Relaxed surfaces of H2Si4Ge (P3m1)

Miller indices refer to the conventional cell with roughly a = 3.9 Å, c = 19.4 Å. A slab's termination, or an adsorbate's site, needn't be the most stable one. Unless it was free, the lattice is the bulk crystal's, which may come from another functional.

A (0001) slab (2 Ge, 4 H and 8 Si atoms), relaxed in r2SCAN+D4 with the first 7 atoms held:
14
Lattice="3.8688 0 0 -1.9344 3.3504 0 0 0 32.1589" pbc="T T F"
Ge 0 2.234 11.584
Ge 1.934 1.117 12.467
Si 1.934 1.117 14.867
Si 0 2.234 15.643
Si 0 2.234 18.013
Si 1.934 1.117 18.762
H 1.934 1.117 20.253
H 1.934 1.117 6.943
Si 1.934 1.117 8.438
Si 0 2.234 9.182
H 0 2.234 21.52
Si 0 2.234 23.009
Si 0 0 23.725
H 0 0 25.217

A (11-20) slab (12 Ge, 24 H and 48 Si atoms), relaxed in r2SCAN+D4:
84
Lattice="6.7009 0 0 0 19.4996 0 0 0 23.5719" pbc="T T F"
Ge 5.445 4.594 6.611
Si 5.643 15.781 6.746
Si 1.247 7.906 6.787
Si 1.184 1.363 6.854
Si 1.238 12.036 6.924
H 1.107 13.506 7.19
Ge 0.791 5.678 7.27
H 5.302 14.42 7.3
H 3.639 18.212 7.389
H 0.939 19.467 7.37
Si 5.984 2.463 7.473
Si 6.006 8.849 7.532
Si 3.754 16.733 7.521
Si 5.98 11.139 7.563
H 6.555 18.19 8.746
Si 2.195 2.231 8.801
Ge 2.29 4.611 8.812
Ge 4.55 5.514 8.759
Si 2.19 8.717 8.814
Si 2.196 11.079 8.846
Si 6.519 16.705 8.772
Si 4.447 1.508 8.918
Si 4.419 7.893 8.917
Si 2.073 16.013 8.93
H 4.534 0.026 8.97
Si 4.37 11.907 9.012
H 2.164 14.535 9.042
H 4.375 13.387 9.125
H 1.115 0.046 10.816
Si 1.136 1.538 10.79
Si 5.601 2.277 10.838
Ge 5.596 4.667 10.791
Ge 1.161 5.532 10.788
Si 1.122 7.925 10.775
Si 5.573 8.672 10.846
Si 5.581 11.035 10.847
Si 1.1 11.798 10.804
H 1.078 13.288 10.845
Si 5.491 16.094 10.799
Si 3.253 16.819 10.832
H 3.257 18.306 10.789
H 5.472 14.607 10.888
Si 2.251 2.277 12.734
Si 2.223 8.672 12.726
Si 2.23 11.035 12.725
H 4.428 13.288 12.727
H 2.121 14.607 12.684
Si 6.603 16.819 12.74
H 4.466 0.046 12.756
Si 4.487 1.538 12.782
Ge 2.246 4.667 12.781
Ge 4.511 5.532 12.784
Si 4.472 7.925 12.797
Si 4.451 11.798 12.768
Si 2.14 16.094 12.773
H 6.607 18.306 12.783
H 1.024 13.387 14.447
H 5.515 14.535 14.53
H 1.184 0.026 14.602
Si 1.019 11.907 14.56
Si 5.424 16.013 14.642
Si 1.097 1.508 14.653
Si 1.069 7.893 14.655
Si 5.546 11.079 14.726
Si 5.545 2.231 14.771
Ge 5.641 4.611 14.76
Ge 1.199 5.514 14.813
Si 5.541 8.717 14.758
Si 3.168 16.705 14.799
H 3.204 18.19 14.826
Si 2.656 8.849 16.04
Si 2.629 11.139 16.009
Si 2.634 2.463 16.099
Si 0.403 16.733 16.051
H 0.289 18.212 16.183
H 4.289 19.467 16.202
Ge 4.142 5.678 16.302
H 1.951 14.42 16.272
H 4.458 13.506 16.382
Si 4.588 12.036 16.648
Si 4.535 1.363 16.717
Si 4.597 7.906 16.785
Si 2.292 15.781 16.825
Ge 2.094 4.594 16.961

A (11-20) slab (12 Ge, 24 H and 48 Si atoms), relaxed in r2SCAN+D4:
84
Lattice="6.7009 0 0 0 19.4996 0 0 0 23.5719" pbc="T T F"
Ge 5.476 4.543 6.582
Si 1.271 1.352 6.792
Si 1.228 7.929 6.822
Si 5.66 15.872 6.751
Si 5.463 11.064 6.907
Ge 0.785 5.671 7.283
H 5.239 14.544 7.338
H 3.656 18.36 7.282
H 0.999 19.48 7.371
Si 6.059 2.41 7.46
Si 5.964 8.901 7.48
Si 3.789 16.892 7.48
Si 0.692 11.938 7.66
H 0.703 13.42 7.815
Ge 4.602 5.474 8.743
Si 2.224 2.232 8.782
Ge 2.32 4.616 8.803
Si 6.558 16.769 8.784
H 6.573 18.253 8.809
Si 4.477 1.514 8.904
Si 4.458 7.855 8.889
Si 2.224 8.638 8.855
Si 2.319 10.974 8.941
Si 4.492 11.848 8.922
H 2.261 14.64 8.923
Si 2.133 16.122 8.897
H 4.538 0.03 8.983
H 4.411 13.33 8.993
H 1.171 0.043 10.791
Si 1.176 1.536 10.776
Si 5.633 2.249 10.837
Ge 5.639 4.636 10.78
Ge 1.197 5.494 10.806
Si 1.145 7.887 10.812
Si 5.608 8.656 10.821
Si 5.592 11.02 10.827
Si 1.115 11.787 10.827
H 1.135 13.277 10.802
H 5.519 14.596 10.847
Si 5.534 16.085 10.791
Si 3.302 16.823 10.846
H 3.33 18.311 10.862
Si 2.282 2.249 12.735
Si 2.242 11.02 12.745
Si 4.466 11.787 12.745
H 2.169 14.596 12.725
Si 6.653 16.823 12.726
H 6.68 18.311 12.71
H 4.521 0.043 12.781
Si 4.527 1.536 12.796
Ge 2.288 4.636 12.792
Ge 4.547 5.494 12.766
Si 4.496 7.887 12.76
Si 2.257 8.656 12.751
H 4.486 13.277 12.77
Si 2.184 16.085 12.781
H 1.188 0.03 14.589
Si 5.669 10.974 14.631
Si 1.141 11.848 14.65
H 1.061 13.33 14.579
H 5.611 14.64 14.649
Si 1.127 1.514 14.668
Si 1.107 7.855 14.683
Si 5.574 8.638 14.717
Si 5.484 16.122 14.675
Si 5.575 2.232 14.79
Ge 5.67 4.616 14.769
Ge 1.251 5.474 14.829
Si 3.208 16.769 14.788
H 3.223 18.253 14.763
H 4.053 13.42 15.757
Si 4.043 11.938 15.912
Si 2.708 2.41 16.112
Si 2.613 8.901 16.092
Si 0.439 16.892 16.092
H 1.889 14.544 16.234
H 4.35 19.48 16.201
Ge 4.136 5.671 16.289
H 0.306 18.36 16.29
Si 4.578 7.929 16.75
Si 2.113 11.064 16.665
Si 4.622 1.352 16.78
Si 2.31 15.872 16.821
Ge 2.126 4.543 16.99

A (01-11) slab (16 Ge, 32 H and 64 Si atoms), relaxed in r2SCAN+D4 with the first 42 atoms held:
112
Lattice="3.8688 0 0 0 39.5706 0 0 0 27.1082" pbc="T T F"
H 0 14.637 11.301
H 1.934 34.422 11.301
Si 0 13.167 11.554
H 1.934 19.71 11.563
Si 1.934 32.953 11.554
H 0 39.495 11.563
Ge 1.934 5.904 11.669
Ge 0 25.689 11.669
Si 1.934 18.243 11.815
Si 0 38.028 11.815
Si 1.934 3.536 12.075
Si 0 23.322 12.075
Si 0 9.328 12.213
Si 1.934 29.114 12.213
Ge 0 6.963 12.62
Ge 1.934 26.748 12.62
Si 0 17.729 13.037
Si 1.934 37.514 13.037
Si 0 2.995 13.302
H 0 16.261 13.289
Si 1.934 22.78 13.302
H 1.934 36.046 13.289
H 0 1.526 13.554
H 1.934 21.311 13.554
Si 0 12.807 13.882
Si 1.934 32.592 13.882
Si 0 10.472 14.283
Si 1.934 30.257 14.283
H 1.934 15.204 14.603
H 0 34.99 14.603
H 1.934 0.492 14.865
Si 1.934 13.735 14.856
H 0 20.277 14.865
Si 0 33.52 14.856
Ge 0 6.471 14.971
Ge 1.934 26.256 14.971
Si 0 18.81 15.117
Si 1.934 38.595 15.117
Si 0 4.104 15.378
Si 1.934 23.889 15.378
Si 1.934 9.896 15.516
Si 0 29.681 15.516
Si 0 11.713 7.434
H 0 2.217 7.587
Si 1.934 29.138 7.736
Si 1.934 31.341 7.734
H 1.934 14.146 8.009
H 0 33.922 7.97
Si 0 9.605 8.053
Ge 0 5.343 8.262
Si 1.934 12.675 8.26
Si 0 32.464 8.266
H 0 19.144 8.368
H 1.934 38.891 8.363
Si 1.934 37.423 8.644
Si 0 17.68 8.662
Si 1.934 22.618 8.76
Ge 1.934 24.882 8.799
Si 0 3.012 8.855
Si 1.934 8.722 8.936
Si 0 28.56 8.892
Ge 1.934 6.366 9.237
Ge 0 26.189 9.228
Si 1.934 17.084 9.745
Si 0 36.861 9.751
Si 1.934 2.411 10.029
Si 0 22.184 10.007
H 1.934 15.635 10.071
H 0 35.415 10.094
H 1.934 0.941 10.28
H 0 20.725 10.323
Si 1.934 12.245 10.588
Si 0 32.009 10.606
Si 1.934 9.918 10.994
Si 0 29.676 10.982
Ge 1.934 7.569 15.922
Ge 0 27.354 15.969
Si 1.934 18.264 16.33
Si 0 38.055 16.334
H 1.934 16.796 16.589
H 0 36.584 16.575
Si 1.934 3.666 16.659
Si 0 23.534 16.701
H 1.934 2.233 17.075
Si 1.934 13.351 17.208
H 0 22.126 17.201
Si 0 33.119 17.212
Si 1.934 11 17.495
Si 0 30.796 17.464
H 1.934 20.781 18.312
H 0 0.943 18.439
Ge 1.934 7.482 18.359
Ge 0 27.273 18.412
Si 0 13.434 18.538
Si 1.934 19.304 18.457
Si 0 39.027 18.495
Si 1.934 4.988 18.622
Si 1.934 33.048 18.582
Si 0 24.908 18.691
Si 0 10.983 18.797
Si 1.934 30.562 18.761
H 1.934 36.704 19.173
H 0 17.024 19.295
Si 0 18.517 19.413
Si 1.934 38.184 19.406
H 0 14.407 19.67
Si 1.934 24.149 19.69
Ge 1.934 28.236 19.716
H 1.934 34.005 19.732
Si 0 5.686 19.758
Ge 0 8.371 19.845
H 1.934 22.662 19.878

A (01-11) slab (16 Ge, 32 H and 64 Si atoms), relaxed in r2SCAN+D4 with the first 42 atoms held:
112
Lattice="3.8688 0 0 0 39.5706 0 0 0 27.1082" pbc="T T F"
H 0 14.637 11.301
H 1.934 34.422 11.301
Si 0 13.167 11.554
H 1.934 19.71 11.563
Si 1.934 32.953 11.554
H 0 39.495 11.563
Ge 1.934 5.904 11.669
Ge 0 25.689 11.669
Si 1.934 18.243 11.815
Si 0 38.028 11.815
Si 1.934 3.536 12.075
Si 0 23.322 12.075
Si 0 9.328 12.213
Si 1.934 29.114 12.213
Ge 0 6.963 12.62
Ge 1.934 26.748 12.62
Si 0 17.729 13.037
Si 1.934 37.514 13.037
Si 0 2.995 13.302
H 0 16.261 13.289
Si 1.934 22.78 13.302
H 1.934 36.046 13.289
H 0 1.526 13.554
H 1.934 21.311 13.554
Si 0 12.807 13.882
Si 1.934 32.592 13.882
Si 0 10.472 14.283
Si 1.934 30.257 14.283
H 1.934 15.204 14.603
H 0 34.99 14.603
H 1.934 0.492 14.865
Si 1.934 13.735 14.856
H 0 20.277 14.865
Si 0 33.52 14.856
Ge 0 6.471 14.971
Ge 1.934 26.256 14.971
Si 0 18.81 15.117
Si 1.934 38.595 15.117
Si 0 4.104 15.378
Si 1.934 23.889 15.378
Si 1.934 9.896 15.516
Si 0 29.681 15.516
Si 0 11.714 7.409
H 0 2.204 7.589
Si 1.934 29.133 7.726
Si 1.934 31.338 7.732
H 1.934 14.139 8.009
H 0 33.921 7.971
Si 0 9.617 8.075
Ge 0 5.342 8.237
Si 1.934 12.667 8.257
Si 0 32.463 8.265
H 0 19.143 8.391
H 1.934 38.89 8.356
Si 1.934 37.423 8.644
Si 0 17.676 8.672
Si 0 3.013 8.848
Si 1.934 22.622 8.759
Ge 1.934 24.885 8.801
Si 1.934 8.71 8.938
Si 0 28.564 8.889
Ge 1.934 6.351 9.238
Ge 0 26.195 9.227
Si 1.934 17.076 9.753
Si 0 36.862 9.754
Si 1.934 2.414 10.026
Si 0 22.185 10.005
H 1.934 15.628 10.079
H 0 35.415 10.094
H 1.934 0.944 10.284
H 0 20.726 10.319
Si 1.934 12.245 10.586
Si 0 32.009 10.606
Si 1.934 9.918 10.993
Si 0 29.676 10.981
Ge 1.934 7.566 15.916
Ge 0 27.353 15.969
Si 1.934 18.256 16.327
Si 0 38.053 16.334
H 1.934 16.785 16.575
H 0 36.582 16.576
Si 1.934 3.664 16.659
Si 0 23.53 16.697
H 1.934 2.231 17.075
Si 1.934 13.359 17.209
H 0 22.123 17.198
Si 0 33.137 17.211
Si 1.934 11 17.501
Si 0 30.814 17.455
H 1.934 20.759 18.32
H 0 0.939 18.442
Ge 1.934 7.503 18.35
Ge 0 27.275 18.433
Si 0 13.463 18.536
Si 1.934 19.281 18.455
Si 0 39.024 18.493
Si 1.934 4.987 18.623
Si 1.934 33.07 18.577
Si 0 24.899 18.687
Si 1.934 30.584 18.742
Si 0 11.007 18.803
H 1.934 36.699 19.171
H 0 16.997 19.275
Si 0 18.489 19.409
Si 1.934 38.179 19.405
Si 1.934 24.088 19.633
Si 0 5.694 19.727
H 0 14.437 19.667
H 1.934 22.593 19.716
Ge 1.934 28.257 19.659
H 1.934 34.013 19.738
Ge 0 8.348 19.787

A (10-11) slab (16 Ge, 32 H and 64 Si atoms), relaxed in r2SCAN+D4 with the first 46 atoms held:
112
Lattice="7.7375 0 0 1.9344 19.7853 0 0 0 27.1082" pbc="T T F"
Si 1.934 0.536 11.227
Si 5.803 0.536 11.227
Si 3.869 7.824 11.346
Si 7.738 7.824 11.346
Si 1.934 15.973 11.613
Si 5.803 15.973 11.613
Si 3.869 10.159 11.747
Si 7.738 10.159 11.747
Ge 1.934 4.504 11.909
Ge 5.803 4.504 11.909
H 1.934 17.441 11.865
H 5.803 17.441 11.865
Si 1.934 6.87 12.315
Si 5.803 6.87 12.315
H 3.869 13.613 12.341
H 7.738 13.613 12.341
Si 3.869 15.081 12.593
Si 7.738 15.081 12.593
Si 1.934 10.709 12.975
Si 5.803 10.709 12.975
H 1.934 12.178 13.228
H 5.803 12.178 13.228
Si 1.934 0.889 13.554
Si 5.803 0.889 13.554
Ge 1.934 3.256 13.961
Ge 5.803 3.256 13.961
H 1.934 18.285 14.277
H 5.803 18.285 14.277
Si 1.934 19.754 14.529
Si 5.803 19.754 14.529
Si 1.934 7.257 14.648
Si 5.803 7.257 14.648
Si 3.869 15.406 14.915
Si 7.738 15.406 14.915
Si 1.934 9.592 15.05
Si 5.803 9.592 15.05
Ge 3.869 3.937 15.211
Ge 7.738 3.937 15.211
H 3.869 16.873 15.167
H 7.738 16.873 15.167
Si 3.869 6.302 15.618
Si 7.738 6.302 15.618
H 1.934 13.046 15.643
H 5.803 13.046 15.643
Si 1.934 14.513 15.895
Si 5.803 14.513 15.895
Ge 5.797 3.25 6.976
Ge 1.94 4.634 7.057
H 4.362 0.219 7.328
H 7.246 0.225 7.329
Si 1.936 2.376 7.412
Si 4.087 1.571 7.905
Si 7.518 1.578 7.905
Si 3.915 16.486 7.955
Si 1.936 8.215 8.058
Si 5.805 10.748 8.394
Ge 4.003 4.919 8.522
Ge 7.617 4.923 8.518
Si 5.804 8.53 8.594
H 3.931 17.873 8.567
Si 1.936 10.294 8.841
Si 3.879 7.307 9.007
Si 7.729 7.31 9.005
Si 7.773 16.484 9.01
H 7.754 17.971 9.035
H 1.925 14.144 9.106
H 5.878 14.114 9.132
Si 2.139 15.611 9.24
Si 5.673 15.586 9.255
Si 3.898 11.24 9.644
Si 7.714 11.241 9.645
H 3.711 12.705 9.843
H 7.903 12.705 9.844
Si 3.877 1.46 10.262
Si 7.73 1.466 10.261
Ge 3.873 3.801 10.673
Ge 7.733 3.808 10.665
H 7.739 18.847 11.029
H 3.866 18.852 10.981
Si 3.873 10.116 16.346
Si 7.742 10.118 16.339
H 3.873 11.587 16.603
H 7.739 11.59 16.593
Si 7.649 0.374 16.843
Si 3.962 0.586 16.855
Ge 3.789 2.982 17.419
Ge 0.286 2.791 17.521
Si 3.751 6.638 17.832
Si 7.661 6.638 17.834
Si 1.929 0.235 17.854
H 6.428 16.682 17.886
Si 6.395 15.199 18.054
Si 5.811 0.074 18.247
Si 8.728 14.53 18.157
H 3.03 16.937 18.236
Si 3.927 8.9 18.401
Si 7.806 8.905 18.394
H 8.845 13.104 18.571
Si 2.99 15.513 18.692
Ge 5.711 3.576 18.807
H 7.711 18.467 18.788
Si 1.841 5.962 18.976
Si 5.702 6.032 18.956
H 1.93 0.164 19.338
Ge 2.077 3.425 19.276
Si 6.828 1.71 19.681
Si 1.999 8.348 19.659
Si 5.877 8.422 19.659
H 4.594 13.223 19.691
Si 4.807 14.707 19.723
H 1.96 8.874 21.06
H 5.848 8.917 21.069
